Relaxed crystal structures

SrTiN2 (P21/c), relaxed in r2SCAN:
{"group": "P2_1/c", "cell": {"a": 6.354, "b": 7.228, "c": 6.011, "beta": 108.38}, "sites": [["Sr", "4e", 0.6476, 0.0835, 0.3009], ["Ti", "4e", 0.1317, 0.1459, 0.0953], ["N", "4e", 0.1852, 0.8956, 0.0336], ["N", "4e", 0.2716, 0.2025, 0.423]]}
